Relaxed surfaces of Ag2HgSnTe4 (I-4)

Miller indices refer to the conventional cell with roughly a = 6.5 Å, c = 12.6 Å. A slab's termination, or an adsorbate's site, needn't be the most stable one. Unless it was free, the lattice is the bulk crystal's, which may come from another functional.

A (111) slab (10 Ag, 5 Hg, 5 Sn and 20 Te atoms), relaxed in r2SCAN+rVV10 with the first 16 atoms held:
40
Lattice="9.1349 0 0 -4.5674 13.5785 0 0 0 24.6193" pbc="T T F"
Ag -2.284 8.263 10.426
Hg 2.284 8.263 10.426
Te -0.042 9.776 10.964
Te 4.609 9.774 10.967
Ag 0 4.485 11.501
Sn 4.567 4.485 11.501
Te 6.853 5.998 11.997
Te 2.282 5.97 12.076
Hg 2.284 0.706 12.577
Ag 6.851 0.706 12.577
Te -0.042 2.218 13.115
Te 4.609 2.217 13.118
Sn 0 10.506 13.652
Ag 4.567 10.506 13.652
Te 2.285 12.019 14.148
Te -2.285 11.991 14.227
Te 2.475 7.576 7.623
Te -1.969 7.988 7.58
Sn 0.098 6.335 8.078
Ag 5.004 6.538 8.29
Te -0.306 3.743 8.721
Te 4.398 3.852 8.73
Sn 4.933 11.627 8.776
Hg 6.282 1.947 9.098
Ag 2.029 2.495 9.14
Te -2.2 13.475 9.831
Ag 0.25 12.347 10.027
Te 2.785 13.27 10
Ag 2.434 6.957 14.698
Hg 6.621 6.978 14.758
Te 0.036 8.264 15.252
Te 4.499 8.493 15.527
Sn 0.066 3.275 15.716
Ag 4.532 3.223 15.759
Ag 2.472 0.167 16.284
Hg 6.611 0.181 16.361
Te 6.87 4.633 16.367
Te 2.311 4.752 16.375
Te 0.047 0.997 17.291
Te 4.5 1.246 17.658
